Relaxed structures: amorphous Si18Te69Se13

A learned potential made each cell by melting and quenching, and DFT then relaxed it at 0 K.

A cell of the glass, with its volume free (13 Se, 18 Si and 69 Te atoms), relaxed in r2SCAN+rVV10:
100
Lattice="15.1242 0 0 0 15.1242 0 0 0 15.1242" pbc="T T T"
Se 0.55 10.864 0.123
Te 14.624 14.772 0.167
Se 12.245 11.654 0.298
Si 7.032 1.26 0.489
Te 12.669 2.908 0.527
Te 10.3 4.512 0.84
Te 4.687 5.034 0.804
Si 14.258 12.427 1.013
Se 4.846 1.386 1.156
Te 8.658 7.121 1.536
Si 7.515 13.13 1.809
Te 11.705 6.613 1.978
Te 5.289 8.726 1.965
Te 14.102 4.972 2.187
Te 8.631 10.907 2.213
Se 8.152 1.701 2.459
Te 5.127 12.899 2.485
Si 0.059 14.81 2.593
Te 2.688 7.734 3.034
Te 10.951 14.388 3.14
Se 2.262 15.043 3.137
Se 2.315 3.684 3.337
Se 14.507 12.724 3.266
Si 8.462 14.683 3.257
Se 14.3 1.472 3.729
Te 13.724 9.226 3.691
Te 10.793 11.718 3.871
Si 1.403 1.753 4.178
Te 10.503 4.584 4.322
Te 6.084 4.99 4.307
Te 14.975 6.859 4.277
Te 2.479 10.115 4.418
Se 5.09 1.472 4.806
Si 4.08 3.534 4.842
Si 5.992 12.668 4.83
Te 6.798 10.301 5.278
Se 7.636 14.233 5.35
Te 10.206 8.438 5.503
Te 9.387 2.686 6.063
Te 4.234 7.04 6.133
Te 11.749 6.229 6.213
Te 12.793 10.085 6.242
Te 3.932 13.038 6.274
Si 4.033 0.453 6.561
Te 13.791 3.573 6.598
Te 13.588 14.178 6.648
Te 1.694 1.56 6.735
Te 7.159 4.114 6.826
Te 3.106 4.376 7.028
Te 2.287 9.032 6.996
Te 10.185 11.767 7.463
Te 14.761 11.846 7.476
Te 5.777 10.308 8.004
Te 14.994 7.245 8.238
Te 6.134 7.571 8.19
Te 11.333 14.22 8.223
Te 4.966 0.887 8.818
Te 6.712 13.471 8.928
Si 13.751 3.432 9.036
Te 10.012 5.463 9.177
Te 9.379 8.154 9.372
Te 11.643 2.157 9.738
Te 8.753 11.541 9.844
Te 13.344 5.762 10.037
Te 0.619 2.196 10.161
Te 7.642 4.362 10.161
Te 1.679 7.939 10.234
Te 11.813 9.239 10.233
Te 2.711 13.55 10.18
Te 8.174 0.357 10.26
Te 1.731 5.116 10.687
Te 4.416 10.014 10.886
Te 1.608 11.175 11.223
Te 14.557 15.101 11.368
Te 9.925 13.695 11.583
Te 13.796 11.857 11.771
Si 12.693 1.573 11.999
Te 4.109 4.713 11.968
Te 9.183 2.827 12.126
Si 4.17 13.761 12.246
Te 5.184 0.968 12.337
Te 5.805 11.785 12.46
Si 11.334 8.644 12.642
Se 10.364 6.607 12.997
Te 13.411 3.764 13.079
Te 6.628 7.434 13.096
Te 10.97 0.577 13.54
Te 2.927 8.196 13.636
Te 9.606 10.158 13.681
Se 13.33 8.446 13.76
Si 13.761 10.668 13.983
Te 7.32 3.381 14.194
Si 2.894 4.539 14.196
Se 2.997 13.812 14.228
Si 8.829 7.795 14.254
Si 3.699 0.871 14.368
Te 1.659 2.361 14.426
Te 1.15 6.324 14.642
Te 7.701 14.138 14.622
Si 4.954 7.389 14.999

A cell of the glass, with its volume free (13 Se, 18 Si and 69 Te atoms), relaxed in r2SCAN+rVV10:
100
Lattice="15.2177 0 0 0 15.2177 0 0 0 15.2177" pbc="T T T"
Se 3.812 8.953 0.179
Se 8.38 2.639 0.321
Si 3.236 1.193 0.458
Si 15.115 6.449 0.488
Te 10.991 5.505 0.567
Te 2.034 5.065 0.656
Te 3.677 13.915 0.805
Te 10.615 14.101 0.759
Si 5.82 9.791 0.926
Te 13.4 11.481 1.229
Si 15.035 9.557 1.463
Te 6.245 14.811 1.613
Se 7.056 7.986 1.665
Te 9.518 11.048 1.875
Si 3.323 9.627 2.315
Te 12.777 1.849 2.473
Se 1.427 10.868 2.506
Te 14.485 7.439 2.73
Se 5.105 11.005 2.743
Si 10.803 0.264 2.903
Te 3.427 2.034 2.864
Te 1.177 3.62 2.961
Se 15.207 14.042 3.156
Se 8.776 1.217 3.453
Se 6.032 4.992 3.512
Si 5.824 7.262 3.477
Te 3.348 7.67 3.854
Te 10.279 9.514 4.049
Si 13.738 0.272 4.184
Te 11.605 6.349 4.575
Te 12.775 10.502 4.75
Te 3.583 13.873 4.862
Te 7.784 13.046 5.041
Te 11.645 14.241 4.963
Si 1.082 14.096 5.19
Te 12.549 3.804 5.44
Se 6.988 7.811 5.404
Si 8.188 0.286 5.496
Si 6.906 5.542 5.56
Te 0.137 1.156 5.93
Te 5.998 1.442 5.884
Se 8.781 4.308 5.886
Te 4.253 11.529 6.353
Te 0.536 12.078 6.593
Te 0.995 5.6 6.879
Te 10.581 7.438 6.864
Te 14.769 7.892 7.106
Si 7.213 3.239 7.17
Si 6.512 12.449 7.184
Te 9.958 0.948 7.252
Se 5.635 4.897 7.374
Te 12.105 10.523 7.444
Te 13.44 12.958 7.997
Si 12.711 6.788 8.123
Te 7.707 10.445 8.132
Te 12.677 4.301 8.168
Te 2.471 2.601 8.319
Se 6.433 14.196 8.57
Te 3.746 9.638 9.041
Te 13.261 0.852 9.137
Te 2.081 13.819 9.081
Te 8.297 2.217 9.155
Te 1.779 5.102 9.569
Te 1.542 11.229 9.847
Te 9.056 6.518 9.867
Te 6.364 7.239 9.864
Te 4.374 1.767 10.077
Te 11.213 14.319 10.183
Si 7.308 11.135 10.536
Te 12.454 7.072 10.593
Te 5.581 13 10.834
Te 10.778 9.662 10.949
Te 0.372 7.653 10.97
Te 14.888 1.532 11.239
Te 14.967 4.259 11.451
Te 2.899 15.035 11.486
Te 13.319 10.782 11.567
Te 2.973 8.72 11.704
Te 9.363 12.071 11.662
Te 6.594 9.074 11.927
Te 10.679 3.452 12.056
Si 9.038 5.362 12.131
Te 6.812 4.207 12.355
Te 12.611 13.311 12.371
Te 7.833 0.227 12.799
Te 3.265 6.104 12.795
Te 1.262 12.547 12.835
Te 4.264 12.103 13.559
Si 9.54 1.878 13.69
Te 9.784 7.075 13.865
Te 5.66 6.023 14.087
Se 4.737 2.116 14.215
Te 11.725 0.857 14.366
Te 0.213 8.595 14.382
Te 6.971 11.309 14.504
Te 0.985 1.554 14.642
Te 13.44 4.787 14.744
Si 6.729 1.157 14.876
Te 0.37 14.084 15.027
Te 11.324 10.207 15.166

A cell of the glass, with its volume free (13 Se, 18 Si and 69 Te atoms), relaxed in r2SCAN+rVV10:
100
Lattice="15.3383 0 0 0 15.3383 0 0 0 15.3383" pbc="T T T"
Te 9.151 11.878 0.155
Te 11.57 13.293 0.236
Te 10.895 8.837 0.418
Te 14.65 14.513 0.406
Te 1.111 2.6 0.491
Te 11.434 6.118 0.527
Si 8.587 2.052 0.619
Te 0.306 9.739 0.729
Se 6.925 3.515 1.17
Te 4.723 9.056 1.932
Te 2.234 6.26 2.167
Te 15.307 4.517 2.316
Te 12.47 2.913 2.484
Te 2.785 14.837 2.476
Te 12.474 12.096 2.606
Te 9.532 1.076 2.688
Si 0.792 8.251 2.695
Te 0.471 13.243 2.68
Te 7.783 7.879 2.866
Te 7.818 12.581 3.137
Te 14.098 0.558 3.217
Te 7.048 15.231 3.251
Te 4.203 2.818 3.468
Te 13.845 7.797 3.673
Te 9.848 9.489 3.733
Te 12.064 14.23 4.266
Te 4.204 13.465 4.364
Te 1.905 9.454 4.645
Se 7.642 3.669 4.764
Te 10.822 5.912 4.771
Se 5.043 6.443 4.803
Si 12.033 3.683 4.87
Te 2.085 2.074 5.128
Si 5.463 4.211 5.161
Si 7.15 7.211 5.203
Si 14.906 9.105 5.592
Te 13.841 11.361 5.837
Te 8.867 12.768 5.798
Se 11 1.968 5.946
Si 8.608 5.446 5.874
Se 1.736 5.742 5.95
Si 9.034 10.252 6.016
Se 13.938 3.901 6.116
Te 2.438 13.301 6.495
Te 6.789 9.251 6.629
Si 2.616 3.838 6.867
Si 12.934 2.162 7.238
Te 14.293 0.114 7.325
Se 4.865 3.751 7.312
Te 6.131 14.915 7.333
Se 14.632 7.984 7.585
Si 1.368 7.061 7.778
Te 10.714 9.77 7.803
Te 8.128 1.405 7.873
Te 3.267 8.703 8.009
Te 0.013 11.838 8.132
Te 11.81 13.94 8.314
Te 8.666 5.124 8.4
Te 2.384 15.258 8.597
Te 9.571 12.041 8.951
Te 1.551 3.329 9.105
Te 11.331 5.328 9.086
Si 4.78 15.187 9.441
Te 12.093 2.71 9.543
Si 1.271 5.761 9.743
Te 13.321 12.376 9.972
Si 7.598 1.279 10.317
Si 3.264 8.604 10.514
Te 2.157 12.582 10.537
Te 5.21 2.017 10.662
Te 7.439 7.708 10.66
Te 14.351 5.366 10.846
Te 5.235 13.352 11.116
Te 8.002 14.219 11.062
Te 15.045 0.665 11.238
Se 2.88 6.439 11.226
Te 5.465 9.551 11.314
Se 8.867 2.787 11.466
Te 12.089 9.065 11.746
Te 1.514 10.012 11.682
Si 1.131 14.185 12.366
Te 14.219 7.505 12.627
Te 11.122 14.953 12.564
Te 9.023 10.864 12.821
Te 8.514 6.74 13.023
Si 9.465 1.42 13.197
Te 13.37 1.18 13.343
Si 10.146 8.677 13.348
Te 14.93 12.637 13.611
Se 2.706 15.146 13.625
Te 1.816 4.33 13.843
Te 5.807 3.23 14.167
Se 7.782 0.494 14.445
Te 4.261 5.452 14.533
Te 2.984 12.48 14.545
Se 10.321 2.915 14.693
Te 2.922 9.502 15.06
Te 6.232 9.906 15.09
Te 5.745 12.601 15.132
Te 14.114 5.883 15.298

A cell of the glass, with its volume free (13 Se, 18 Si and 69 Te atoms), relaxed in r2SCAN+rVV10:
100
Lattice="15.2125 0 0 0 15.2125 0 0 0 15.2125" pbc="T T T"
Se 14.128 7.528 0.072
Te 10.741 0.741 0.341
Te 1.266 4.339 0.542
Si 14.128 5.251 0.469
Te 6.907 3.507 0.611
Te 6.585 9.522 1.137
Si 8.611 14.961 1.324
Te 13.284 10.58 1.485
Te 4.99 12.715 1.529
Te 3.382 9.154 1.62
Si 1.066 0.667 1.835
Te 3.443 1.497 1.761
Te 12.778 13.267 1.763
Te 9.021 12.629 2.233
Te 10.335 7.479 2.368
Se 13.524 5.112 2.664
Se 1.325 13.8 2.729
Si 3.553 14.374 2.716
Si 0.291 3.914 2.836
Te 7.606 1.373 2.984
Te 4.073 5.006 3.054
Te 0.995 8.311 3.066
Se 14.8 1.75 3.199
Te 6.83 7.837 3.327
Si 4.314 7.454 3.388
Te 3.888 11.242 3.683
Te 10.34 5.062 3.755
Te 10.695 9.217 4.459
Te 1.786 4.707 4.716
Te 11.388 2.086 4.968
Te 4.44 14.019 5.049
Te 7.899 5.11 5.059
Te 13.999 11.29 5.13
Te 2.773 8.424 5.205
Te 13.364 7.451 5.417
Te 7.946 0.016 5.638
Te 7.404 12.465 5.618
Te 10.839 14.695 5.704
Te 5.233 2.619 5.961
Te 13.907 13.992 5.979
Te 1.971 0.207 6.423
Te 14.253 5.008 6.431
Te 0.988 11.041 6.726
Te 9.577 11.459 7.023
Te 11.457 3.603 7.312
Te 5.365 5.022 7.327
Te 11.414 7.69 7.297
Se 7.462 8.04 7.301
Te 15.047 1.742 7.508
Si 7.922 4.809 7.601
Te 4.794 10.715 7.565
Si 3.826 1.417 7.66
Te 8.868 2.612 8.299
Si 13.444 13.593 8.51
Te 4.942 14.677 8.724
Te 2.264 7.565 8.775
Si 6.722 9.579 8.779
Te 11.671 0.166 9.027
Se 8.596 6.542 8.975
Te 15.022 9.791 9.006
Te 12.568 11.293 8.997
Te 12.941 6.26 9.244
Te 3.185 3.222 9.328
Si 3.747 9.506 9.53
Te 8.501 11.182 9.581
Se 0.087 13.806 9.803
Si 15.181 0.886 9.864
Te 6.638 0.801 10.466
Se 5.621 8.772 10.641
Te 2.325 11.038 10.94
Te 13.043 1.521 11.038
Se 10.003 4.955 11.05
Te 2.001 1.572 11.2
Te 2.587 6.123 11.17
Te 11.642 7.373 11.462
Te 13.788 9.293 11.943
Se 5.68 13.737 11.859
Te 9.522 14.487 11.937
Te 6.166 4.87 12.125
Te 14.791 4.991 12.281
Si 8.569 5.482 12.676
Te 8.433 8.027 12.838
Si 14.959 7.415 13.147
Te 4.167 11.507 13.051
Se 12.845 13.314 13.073
Te 6.274 2.335 13.246
Si 7.525 13.622 13.175
Te 2.258 7.758 13.334
Te 2.411 13.631 13.697
Se 7.994 11.463 13.774
Te 12.643 4.233 13.944
Si 10.855 13.918 14.007
Te 6.182 7.573 14.409
Te 0.074 0.601 14.674
Te 0.677 11.662 14.791
Si 14.206 13.525 14.904
Te 9.303 4.632 14.984
Te 11.104 9.898 15.016
Se 6.863 14.884 14.988
Si 9.814 12.061 15.109

A cell of the glass, with its volume free (13 Se, 18 Si and 69 Te atoms), relaxed in r2SCAN+rVV10:
100
Lattice="15.16 0 0 0 15.16 0 0 0 15.16" pbc="T T T"
Te 4.134 1.956 0.105
Te 13.328 13.589 0.724
Te 9.58 11.849 0.815
Te 12.089 10.685 1.028
Te 4.371 13.179 1.003
Te 10.931 8.066 1.147
Te 0.17 9.663 1.508
Te 0.402 0.849 1.583
Te 2.084 3.069 1.582
Te 11.206 0.31 1.741
Te 7.532 0.551 1.776
Si 4.193 8.786 1.818
Si 4.996 0.317 1.883
Te 9.823 4.372 2.036
Te 3.229 6.429 1.981
Te 14.506 5.678 2.244
Te 6.637 8.12 2.195
Te 2.43 12.392 2.808
Te 6.375 3.993 3.077
Si 5.351 6.29 3.376
Te 10.451 13.591 3.709
Si 8.04 14.348 3.847
Te 3.555 10.135 3.943
Te 0.922 7.175 3.981
Te 6.585 12.274 4.041
Te 4.002 0.548 4.19
Te 10.953 2.883 4.224
Te 14.138 11.782 4.266
Te 12.428 9.474 4.428
Te 14.835 0.81 4.503
Te 9.657 6.882 4.485
Si 4.701 2.934 4.704
Se 2.796 4.189 4.916
Te 13.839 3.21 5.01
Se 7.67 0.807 5.45
Te 5.17 7.122 5.775
Te 14.049 7.785 5.787
Si 10.364 4.864 5.867
Si 6.557 12.497 6.528
Te 8.789 8.372 6.641
Te 0.259 11.616 6.635
Si 4.048 5.022 6.674
Se 5.476 3.215 6.862
Te 11.143 0.773 6.973
Se 8.754 12.853 7.24
Se 12.083 5.29 7.331
Si 8.76 15.124 7.269
Se 8.765 4.199 7.358
Te 11.031 9.867 7.5
Te 4.912 14.135 7.518
Se 5.817 10.604 7.627
Te 0.525 4.407 7.905
Te 0.092 15.051 8.104
Te 2.119 2.152 8.246
Te 13.308 12.768 8.154
Si 2.717 5.534 8.56
Te 2.109 7.992 8.616
Si 10.43 4.813 8.826
Te 13.169 8.34 9.047
Te 6.171 6.21 9.224
Si 5.182 12.227 9.151
Te 7.875 1.207 9.287
Si 11.538 1.052 9.448
Te 13.89 1.777 9.636
Se 9.607 6.569 10.026
Te 9.907 10.273 10.146
Te 3.049 11.682 10.346
Te 10.999 13.94 10.312
Si 11.178 8.151 10.606
Se 6.985 12.47 10.573
Te 10.958 3.228 10.688
Te 0.397 7.372 10.739
Te 14.273 11.208 10.678
Te 5.66 4.022 10.8
Si 3.248 4.724 10.761
Te 5.982 8.492 10.871
Si 6.899 14.711 10.961
Te 4.525 0.452 11.102
Te 1.692 2.786 11.318
Te 14.764 13.564 12.035
Te 3.539 13.429 12.478
Te 2.955 6.506 12.591
Se 11.963 7.893 12.728
Te 0.44 9.619 12.771
Te 12.139 13.857 13.001
Si 6.512 7.74 13.178
Te 8.024 14.708 13.229
Te 9.188 10.607 13.414
Te 8.349 2.248 13.622
Te 0.496 3.981 13.65
Se 8.465 6.632 13.661
Se 5.131 6.097 13.945
Te 14.381 1.617 13.989
Te 11.274 2.029 14.039
Si 10.069 8.258 13.982
Te 6.206 10.096 14.146
Te 0.393 11.771 14.74
Se 3.67 9.702 14.994
Te 11.604 4.597 15.144
Te 14.946 7.361 15.094

A cell of the glass, with its volume free (13 Se, 18 Si and 69 Te atoms), relaxed in r2SCAN+rVV10:
100
Lattice="15.3117 0 0 0 15.3117 0 0 0 15.3117" pbc="T T T"
Te 12.082 1.17 0.019
Te 3.578 1.722 0.061
Te 1.078 0.291 0.355
Te 5.434 7.541 0.54
Te 9.077 5.39 0.868
Te 0.618 7.343 0.906
Se 12.444 5.785 0.955
Te 10.089 7.995 1.021
Te 7.797 9.582 1.212
Te 2.388 10.616 1.694
Se 8.893 13.257 1.692
Te 5.009 13.432 1.68
Te 13.536 8.493 1.969
Te 0.181 4.181 2.094
Te 6.724 5.749 2.24
Te 14.941 11.04 2.254
Te 12.657 14.31 2.281
Te 0.342 1.432 2.736
Te 2.904 4.279 2.803
Si 7.125 14.078 2.927
Si 10.583 13.099 3.237
Te 7.368 1.283 3.274
Te 11.464 2.619 3.647
Te 3.25 6.829 3.661
Te 11.358 10.806 3.818
Si 4.634 12.707 4.058
Te 3.787 10.315 4.172
Si 12.032 0.299 4.387
Te 13.555 6.138 4.632
Te 9.002 9.212 4.644
Te 3.44 1.14 4.864
Se 6.759 12.984 4.909
Se 10.277 14.334 5.154
Te 2.842 13.838 5.424
Te 7.692 4.56 5.524
Te 10.824 5.958 5.509
Te 6.827 7.256 5.643
Te 14.105 15.124 5.735
Si 11.779 3.663 5.919
Te 15.157 8.564 5.887
Te 7.592 1.201 5.996
Te 2.011 6.928 6.199
Te 14.182 4.112 6.522
Si 5.161 1.677 6.622
Te 5.038 4.18 6.9
Te 5.105 9.993 6.904
Te 0.813 11.166 7.003
Si 9.304 9.547 7.158
Se 11.575 9.762 7.445
Te 10.732 2.192 7.723
Te 2.362 3.353 8.213
Te 8.117 7.584 8.221
Te 8.82 11.794 8.217
Si 13.566 15.292 8.166
Te 2.689 10.036 8.545
Te 6.086 11.872 8.669
Te 5.017 0.356 8.771
Se 12.965 2.04 8.972
Te 0.523 14.819 9.137
Se 12.303 13.642 9.163
Te 13.505 7.211 9.292
Te 4.712 7.184 9.404
Si 11.746 8.939 9.592
Si 3.703 2.181 9.945
Te 2.181 5.989 10.021
Si 14.104 13.674 10.589
Te 9.707 8.079 10.831
Se 5.042 3.773 10.908
Te 2.984 12.646 11.009
Se 8.351 2.456 11.137
Te 14.828 4.377 11.301
Te 14.704 11.313 11.299
Te 12.006 10.616 11.448
Te 4.867 10.564 11.534
Se 2.263 1.444 11.573
Si 13.1 6.197 11.558
Te 1.624 8.317 11.551
Te 10.698 5.427 11.953
Te 5.715 7.299 11.99
Si 6.317 2.388 12.149
Se 5.76 0.182 12.35
Te 9.966 14.441 12.441
Se 14.017 15.031 12.452
Te 7.052 12.006 12.666
Te 11.829 2.71 12.787
Si 9.564 1.607 12.868
Si 3.454 7.82 13.146
Si 3.658 0.536 13.161
Se 13.619 7.683 13.201
Te 2.738 13.557 13.64
Si 12.158 14.506 13.695
Te 8.504 10.013 13.832
Te 15.252 4.005 14.096
Te 3.641 10.151 14.203
Te 6.29 3.482 14.401
Te 14.782 11.509 14.666
Te 12.12 12.166 14.699
Te 3.168 5.936 14.767
Si 14.137 6.174 14.84
Te 8.499 1.925 15.177
